Relaxed surfaces of SiSnMg2P4 (P1)

Miller indices refer to the conventional cell with roughly a = 8.2 Å, b = 6.8 Å, c = 10.9 Å, alpha = 76.9°, beta = 68.0°, gamma = 90.0°. A slab's termination, or an adsorbate's site, needn't be the most stable one. Unless it was free, the lattice is the bulk crystal's, which may come from another functional.

A (201) slab (18 Mg, 36 P, 9 Si and 9 Sn atoms), relaxed in r2SCAN+rVV10 with the first 24 atoms held:
72
Lattice="6.8185 0 0 1.8787 19.6278 0 0 0 24.7289" pbc="T T F"
P 6.516 5.785 11.246
P 4.317 15.323 11.241
Si 2.429 0.03 11.256
P 2.472 2.289 11.275
Mg 6.925 3.258 11.278
Si 4.377 6.513 11.254
P 4.319 8.766 11.255
Mg 6.64 9.774 11.26
P 6.534 12.322 11.261
Si 4.43 13.082 11.259
Mg 2.013 16.348 11.253
P 2.199 18.882 11.25
P 3.379 5.795 13.137
P 3.449 12.338 13.134
P 5.267 18.895 13.134
Sn 3.481 3.285 13.334
Mg 0.98 6.582 13.272
Sn 3.38 9.825 13.309
Mg 7.851 13.081 13.278
Sn 5.311 16.367 13.291
Mg 7.683 19.622 13.272
P 5.868 2.523 13.488
P 0.972 9.106 13.469
P 7.715 15.609 13.453
P 2.278 2.59 6.857
P 4.579 9.146 6.87
P 4.16 15.725 6.869
P 6.995 5.546 7.052
P 6.807 12.088 7.136
P 1.816 18.511 7.099
Mg 2.052 0.19 7.485
Mg 4.811 6.74 7.535
Mg 4.583 13.318 7.462
Si 0.503 3.429 7.639
Si 6.328 10.015 7.687
Si 2.36 16.47 7.712
P 5.857 2.512 9.017
Mg 3.408 3.234 9.067
P 0.98 9.109 9.068
Mg 3.432 9.762 9.065
P 7.691 15.567 9.075
Mg 5.272 16.382 9.085
Sn 0.954 6.571 9.201
Sn 7.834 13.042 9.228
Sn 7.752 19.593 9.189
P 3.355 5.782 9.389
P 3.4 12.289 9.426
P 5.332 18.908 9.401
P 6.717 5.496 15.325
P 4.676 9.102 15.342
P 4.038 15.622 15.331
P 1.947 18.619 15.34
P 2.201 2.537 15.373
Si 6.889 3.248 15.363
Mg 4.439 6.578 15.391
Si 6.811 9.832 15.366
P 6.762 12.11 15.405
Mg 4.401 13.069 15.432
Si 1.882 16.354 15.352
Mg 4.255 19.612 15.427
Sn 5.418 0.185 16.935
Sn 1.39 6.695 16.893
Sn 1.456 13.248 17.012
Mg 3.666 3.615 17.121
Mg 3.149 10.065 17.115
Mg 5.567 16.654 17.053
P 5.988 2.564 17.298
P 7.646 9.073 17.296
P 7.899 15.696 17.325
P 3.51 6.019 17.738
P 5.206 19.016 17.742
P 3.546 12.419 17.782

A (201) slab (18 Mg, 36 P, 9 Si and 9 Sn atoms), relaxed in r2SCAN+rVV10 with the first 24 atoms held:
72
Lattice="6.8185 0 0 1.8787 19.6278 0 0 0 24.7062" pbc="T T F"
P 3.379 5.795 11.244
P 3.449 12.338 11.241
P 5.267 18.895 11.241
Sn 3.481 3.285 11.44
Mg 0.98 6.582 11.379
Sn 3.38 9.825 11.415
Mg 7.851 13.081 11.385
Sn 5.311 16.367 11.397
Mg 7.683 19.622 11.379
P 5.868 2.523 11.595
P 0.972 9.106 11.576
P 7.715 15.609 11.56
P 2.185 2.518 13.448
Si 6.9 3.278 13.446
P 6.786 5.519 13.428
Mg 4.483 6.544 13.44
P 4.669 9.078 13.438
Si 6.778 9.854 13.443
P 4.046 15.609 13.433
Si 1.907 16.337 13.441
P 1.85 18.59 13.442
Mg 4.17 19.598 13.448
P 6.82 12.113 13.462
Mg 4.455 13.082 13.465
P 6.057 2.603 6.99
P 7.57 9.134 7.004
P 7.918 15.744 6.95
P 3.481 5.929 7.379
P 3.479 12.446 7.4
P 5.217 18.984 7.4
Mg 3.773 3.416 7.552
Mg 3.01 9.966 7.589
Mg 5.67 16.501 7.637
Sn 5.579 0.402 7.734
Sn 8.048 13.498 7.727
Sn 1.227 6.934 7.768
Si 2.439 0.02 9.336
Mg 6.907 3.198 9.318
P 6.509 5.742 9.323
Si 4.372 6.524 9.343
Mg 6.685 9.748 9.305
P 6.536 12.307 9.308
Si 4.416 13.07 9.337
Mg 1.97 16.342 9.306
P 2.19 18.874 9.308
P 2.459 2.291 9.374
P 4.351 8.791 9.361
P 4.291 15.324 9.359
P 5.872 2.53 15.29
P 0.928 9.115 15.319
P 7.725 15.614 15.31
Sn 5.813 0.019 15.51
Sn 0.994 6.585 15.484
Sn 7.856 13.094 15.546
Mg 3.455 3.193 15.561
P 3.392 5.755 15.64
Mg 3.37 9.703 15.562
Mg 5.304 16.32 15.563
P 3.424 12.285 15.718
P 5.274 18.891 15.7
Si 2.068 0.427 17.044
Si 4.72 6.874 17.017
Si 4.711 13.473 17.064
Mg 2.402 16.554 17.114
Mg 6.294 9.968 17.22
Mg 7.113 3.448 17.276
P 6.643 5.958 17.624
P 6.594 12.46 17.625
P 2.086 19.024 17.621
P 2.514 2.37 17.746
P 4.186 8.778 17.759
P 4.509 15.436 17.823

A (101) slab (12 Mg, 24 P, 6 Si and 6 Sn atoms), relaxed in r2SCAN+rVV10 with the first 19 atoms held:
48
Lattice="6.8185 0 0 -2.4699 10.6379 0 0 0 29.0242" pbc="T T F"
Si 0.081 4.202 11.547
P 2.185 3.501 11.841
Sn 0.962 8.016 12.163
P 3.366 7.378 12.604
Mg 2.291 1.148 12.818
P -0.029 0.215 13.199
Mg 3.503 4.976 13.413
P -0.899 4.235 13.565
Si 4.377 8.772 14.063
P -0.303 8.097 14.335
Sn 5.85 1.981 14.69
P 3.442 1.379 15.114
Mg 0.106 5.775 15.334
P 2.472 4.879 15.702
Mg 0.98 9.61 15.9
P 3.379 8.832 16.077
Si 2.429 2.786 16.551
P 0.32 2.067 16.844
Sn 3.481 6.589 17.222
Sn 3.52 8.46 7.102
P 0.979 8.773 7.496
P 2.838 1.626 7.986
P 3.469 5.734 8.378
Mg 0.431 1.63 8.498
Mg 1.175 6.574 8.631
Si 0.121 10.198 8.961
P -2.147 9.743 9.145
Sn 3.426 3.53 9.566
P 5.81 2.82 10.176
Mg 4.371 7.264 10.198
P -0.149 6.283 10.732
Mg 5.745 0.336 10.911
P 0.895 10.271 11.091
Mg -2.359 10.364 17.705
P -0.961 5.981 17.924
P -0.067 9.436 18.054
P 3.426 2.817 18.59
Mg 5.878 3.469 18.621
Si 0.045 7.579 19.224
P 2.124 6.626 19.439
Sn 3.341 0.505 19.548
P 3.187 10.326 19.974
Mg 1.944 4.188 20.06
Mg 3.794 8.029 20.639
Si 0.275 1.05 20.841
P -0.051 3.133 21.042
P -0.638 8.218 21.349
P -0.461 10.449 21.622

A (010) slab (12 Mg, 24 P, 6 Si and 6 Sn atoms), relaxed in r2SCAN+rVV10 with the first 20 atoms held:
48
Lattice="8.1618 0 0 4.0567 10.1199 0 0 0 27.0596" pbc="T T F"
Mg 3.065 0.595 11.307
Si 7.141 0.562 11.458
Sn 9.168 4.002 11.626
Mg 5.069 3.979 11.65
P 7.129 8.219 11.826
P 11.223 8.501 12.05
P 0.856 1.54 12.201
P 5.272 1.529 12.258
Sn 5.122 7.786 13.27
Mg 9.148 7.809 13.287
P 4.932 5.327 13.784
P 9.329 5.324 13.772
Mg 0.996 1.425 14.721
Sn 5.113 1.419 14.769
Si 3.05 4.87 14.929
Mg 7.13 4.875 15.037
P 3.057 2.671 15.423
P 5.275 9.108 15.399
P 9.002 9.119 15.45
P 7.134 2.463 15.835
P 4.832 5.416 7.325
P 2.171 2.624 7.431
Sn 8.961 9.878 8.028
Si 3.353 4.25 8.365
Mg 4.947 9.492 8.469
Mg 8.012 3.018 8.568
P 8.896 7.47 8.704
P 2.776 0.97 8.755
P 5.156 7.039 8.797
P 7.032 0.734 9.167
Si 7.127 6.909 9.943
Mg 2.891 7.166 9.963
P 7.155 4.663 10.295
P 3.061 4.718 10.473
Si 7.114 8.641 16.631
Mg 11.248 8.575 16.629
P 2.997 6.025 16.877
P 7.161 6.42 17.076
Mg 3.147 2.3 17.87
Mg 5.129 5.23 17.928
Si 7.025 2.184 18.052
P 7.038 9.887 18.518
P 8.983 3.148 18.616
Sn 9.178 5.753 18.56
P 7.269 0 18.67
P 5.277 3.058 19.155
Mg 5.066 0.566 19.517
Sn 1.128 0.781 20.048

A (111) slab (12 Mg, 24 P, 6 Si and 6 Sn atoms), relaxed in r2SCAN+rVV10 with the first 19 atoms held:
48
Lattice="10.6351 0 0 -4.7339 9.8415 0 0 0 24.2378" pbc="T T F"
Si 0.431 3.925 10.174
P -2.254 7.925 10.241
Sn 2.653 0.585 10.483
P 2.515 4.612 10.667
Sn 2.595 7.101 11.055
P 7.228 1.28 11.151
P 4.966 7.848 11.404
Sn 7.315 3.792 11.47
Mg 9.626 0.542 11.671
P -0.948 4.528 11.86
Mg -1.191 7.024 12.378
P 3.378 1.164 12.818
Mg 3.494 3.702 12.862
Mg 5.786 0.411 13.035
P 1.182 7.716 13.036
P 5.897 4.402 13.469
Mg 5.671 6.924 13.647
P -0.053 1.041 14.014
Mg -0.214 3.567 14.079
P 7.683 1.232 7.423
P 5.799 8.053 7.611
Mg 3.379 8.509 7.588
Mg 10.135 0.674 8.059
Mg 8.229 3.624 8.09
P -0.091 4.524 8.109
P 4.256 1.347 8.668
Mg -0.594 6.857 8.721
Si 6.351 0.697 9.149
Mg 4.289 3.771 9.138
P 1.474 8.243 9.126
P 6.452 4.988 9.382
Si 6.279 7.289 9.616
P 0.491 1.679 10.067
P -2.744 7.883 14.306
Si 2.062 0.312 14.425
P 1.982 4.613 14.713
Si 1.994 6.865 14.98
Sn 4.006 9.775 15.172
P 6.726 1.301 15.285
Si 6.715 3.612 15.416
P 4.084 7.399 15.629
Sn -1.441 6.492 15.857
P -1.818 4.098 16.064
Sn 3.447 3.317 16.203
Mg 0.256 9.764 16.435
P 2.71 0.956 16.47
P 0.705 7.322 16.776
P 5.486 4.226 17.141

A (1-10) slab (12 Mg, 24 P, 6 Si and 6 Sn atoms), relaxed in r2SCAN+rVV10 with the first 18 atoms held:
48
Lattice="10.6353 0 0 4.6968 9.8392 0 0 0 24.2839" pbc="T T F"
P 10.901 4.119 10.214
Mg 10.849 6.625 10.615
P 6.253 0.762 10.738
P 8.455 7.356 10.952
Mg 6.102 3.269 11.055
Mg 3.821 0.052 11.22
P 3.723 4.036 11.427
Mg 4.005 6.536 11.905
P 10.052 0.677 12.379
Mg 9.93 3.214 12.421
P 12.287 7.226 12.612
Sn 12.372 9.744 12.631
P 7.535 3.916 13.035
Sn 7.746 6.423 13.171
P 2.83 0.586 13.522
Sn 2.973 3.112 13.641
P 5.517 7.372 13.788
Si 5.471 9.626 13.933
P 5.756 0.974 7.009
P 8.103 7.448 7.372
Mg 5.2 3.303 7.689
P 2.89 4.259 7.704
Sn 8.352 9.792 7.812
P 9.103 0.879 8.122
P 11.653 7.744 8.367
Sn 13.789 6.616 8.47
Si 7.044 0.161 8.692
Sn 9.088 3.201 8.839
P 6.995 4.489 8.962
Si 7.163 6.74 9.24
P 2.277 1.151 9.498
Si 2.381 3.397 9.71
P 5.073 7.46 9.738
Mg 10.665 0.125 9.988
P 11.355 4.115 14.309
Si 11.534 6.411 14.542
P 6.869 0.834 14.832
P 9.423 7.188 14.898
Si 6.834 3.145 15.053
Mg 9.308 9.705 15.059
P 4.649 3.575 15.523
Mg 4.19 6.056 15.585
Mg 9.992 2.332 15.774
Mg 13.239 9.152 16.046
P 0.281 0.091 16.053
Mg 9.615 5.325 16.478
P 12.528 6.769 16.457
P 8.058 3.475 16.881
